Relaxed structures from a DFT study of the 180° domain wall on (10-10) in wurtzite Al0.926Mg0.037Zr0.037N

They can include metastable forms and reference structures, such as a clean host or a free molecule. Learned potentials proposed many of the starting structures, and made any amorphous part.

The alloy with the wall at one place (100 Al, 4 Mg, 108 N and 4 Zr atoms), relaxed in r2SCAN+rVV10:
216
Lattice="9.99 0 0 0 9.3987 0 0.0455 1.5529 24.477" pbc="T T T"
N 2.74 8.5 0.933
N 7.61 8.524 0.928
N 2.75 2.274 0.958
Al 4.679 2.265 0.962
N 7.738 2.262 0.971
Al 9.663 2.253 0.979
Al 4.716 5.386 0.989
N 7.761 5.385 0.95
Al 9.678 5.397 0.995
Al 4.713 8.52 0.953
Mg 9.722 8.524 0.96
N 2.776 5.393 1.087
Al 2.157 0.672 1.786
N 5.248 0.714 1.812
Al 7.146 0.68 1.808
Al 2.139 3.815 1.839
N 5.281 3.822 1.834
Al 7.174 3.822 1.824
N 5.255 6.936 1.83
Al 7.163 6.971 1.819
N 0.315 0.807 1.918
N 0.258 3.821 1.853
N 0.316 6.85 1.915
Al 2.16 6.979 1.902
N 2.823 0.552 3.574
Al 4.734 0.634 3.614
N 7.725 0.702 3.637
Al 9.614 0.679 3.632
N 7.72 3.825 3.648
N 2.811 3.927 3.603
Al 4.726 3.861 3.64
N 7.768 6.942 3.634
Al 9.66 6.94 3.649
Al 4.687 6.965 3.647
Al 9.614 3.848 3.651
N 2.78 6.962 3.681
N 5.323 8.506 4.428
Al 7.145 2.251 4.549
N 0.24 8.528 4.54
Al 7.174 8.51 4.533
Zr 2.242 2.226 4.573
N 0.17 2.266 4.585
N 5.182 2.253 4.557
N 0.266 5.373 4.573
Al 2.167 5.437 4.559
N 5.27 5.397 4.555
Al 7.17 5.407 4.552
Al 2.151 8.476 4.571
N 7.771 5.385 6.349
Al 4.733 2.256 6.432
N 7.727 2.266 6.357
Al 9.612 2.265 6.406
N 2.76 5.384 6.351
Al 4.683 5.397 6.368
Al 9.66 5.388 6.367
N 2.626 8.54 6.366
Mg 4.694 8.521 6.354
N 7.758 8.524 6.356
Al 9.671 8.523 6.36
N 2.808 2.257 6.537
Al 2.161 6.963 7.242
N 0.244 0.708 7.28
Al 2.153 0.652 7.325
Al 7.162 0.686 7.27
N 5.31 0.779 7.343
N 0.267 3.824 7.273
N 5.266 3.841 7.265
Al 7.16 3.841 7.251
Al 2.17 3.867 7.304
N 5.305 6.849 7.318
N 0.252 6.946 7.266
Al 7.163 6.948 7.257
N 2.767 6.94 9.04
Al 4.687 6.938 9.049
N 2.759 0.684 9.121
Al 4.686 0.7 9.074
N 7.773 0.692 9.078
Al 9.661 0.693 9.079
Al 4.684 3.841 9.062
N 7.76 3.829 9.05
Al 9.659 3.836 9.069
N 2.773 3.857 9.072
N 7.772 6.958 9.068
Al 9.663 6.951 9.06
Al 2.173 2.299 9.918
Al 7.163 2.264 9.935
Al 7.165 5.394 9.946
Al 2.175 8.476 9.921
Al 7.17 8.52 9.947
N 0.269 2.268 9.973
N 5.266 2.276 9.966
N 0.275 5.392 9.967
Al 2.179 5.404 9.966
N 5.262 5.386 9.987
N 0.27 8.52 9.973
N 5.272 8.516 9.954
N 7.723 2.274 11.743
N 2.817 2.398 11.699
N 7.769 5.383 11.731
N 2.827 8.383 11.7
Al 4.743 8.473 11.748
Al 4.734 2.312 11.75
Al 9.614 2.289 11.754
N 2.772 5.392 11.766
Al 4.683 5.394 11.775
Al 9.662 5.396 11.762
N 7.723 8.524 11.77
Al 9.617 8.494 11.757
N 0.262 3.823 12.669
N 5.279 3.842 12.678
Al 7.178 3.849 12.656
Al 2.16 3.881 12.667
Al 2.169 6.903 12.671
N 5.276 6.94 12.682
Al 7.179 6.923 12.664
N 0.28 6.962 12.655
N 0.183 10.094 12.658
Zr 2.247 10.089 12.655
N 5.183 10.095 12.664
Al 7.155 10.109 12.663
N 7.824 6.835 14.39
N 7.769 10.211 14.42
N 2.772 3.83 14.46
Al 4.671 3.844 14.472
N 7.774 3.84 14.451
Al 9.66 3.829 14.49
N 2.76 6.944 14.466
Al 9.668 6.939 14.476
Al 4.672 6.953 14.498
Al 4.71 10.082 14.531
Al 9.623 10.11 14.52
N 2.803 10.104 14.617
N 5.223 2.28 15.34
Al 7.142 2.311 15.285
N 0.278 5.381 15.349
N 5.26 5.379 15.344
Al 7.191 5.392 15.336
N 0.272 8.528 15.35
Mg 7.21 8.488 15.297
N 0.29 2.269 15.363
Al 2.209 2.301 15.391
Al 2.188 5.387 15.359
Al 2.236 8.49 15.407
N 5.127 8.518 15.368
Al 5.298 2.307 17.225
N 7.225 2.399 17.163
Al 0.357 5.382 17.238
N 2.268 5.374 17.244
Al 5.352 5.403 17.239
N 7.285 5.393 17.236
Al 0.393 8.495 17.247
Al 5.299 8.465 17.217
Al 0.409 2.283 17.252
N 2.329 2.271 17.255
N 7.21 8.4 17.314
N 2.295 8.519 17.277
N 4.707 6.93 18.017
Al 2.883 3.839 18.124
N 4.768 3.841 18.139
N 9.759 3.818 18.119
Al 7.863 3.877 18.122
Al 2.872 6.931 18.121
N 9.786 6.945 18.112
Al 2.906 10.093 18.113
N 4.843 10.1 18.135
N 9.856 10.093 18.121
Al 7.879 6.9 18.163
Zr 7.774 10.097 18.151
Al 0.375 3.814 19.927
N 2.268 3.799 19.905
N 7.284 3.801 19.938
Al 0.36 6.937 19.938
Mg 5.355 6.945 19.944
N 2.303 10.112 19.906
Al 5.366 3.817 19.962
N 2.284 6.94 19.956
N 7.408 6.932 19.965
Al 0.417 10.095 19.964
Al 5.313 10.089 20.021
N 7.226 10.085 20.133
Al 2.878 2.267 20.834
N 9.78 2.263 20.821
Al 2.893 5.333 20.793
Al 7.874 5.377 20.842
N 9.78 5.36 20.833
N 9.782 8.522 20.801
Al 2.885 8.551 20.788
N 4.77 2.268 20.861
Al 7.875 2.281 20.913
N 4.748 5.272 20.922
Al 7.875 8.467 20.891
N 4.731 8.604 20.929
Al 0.374 2.246 22.65
N 2.28 2.255 22.644
N 2.222 5.225 22.577
Al 0.328 5.314 22.629
Al 0.318 8.584 22.608
N 2.215 8.672 22.561
Al 5.379 2.256 22.671
N 7.261 2.273 22.687
Al 5.401 5.35 22.656
N 7.311 5.378 22.675
Al 5.398 8.537 22.664
N 7.297 8.485 22.692
N 9.733 10.104 23.412
Al 2.891 3.764 23.534
N 9.919 6.945 23.54
Zr 2.706 6.956 23.532
Al 2.887 10.13 23.523
N 4.801 10.089 23.545
N 4.805 3.812 23.562
Al 7.862 3.807 23.567
N 9.78 3.797 23.551
N 4.819 6.94 23.556
Al 7.899 6.939 23.551
Al 7.861 10.09 23.556
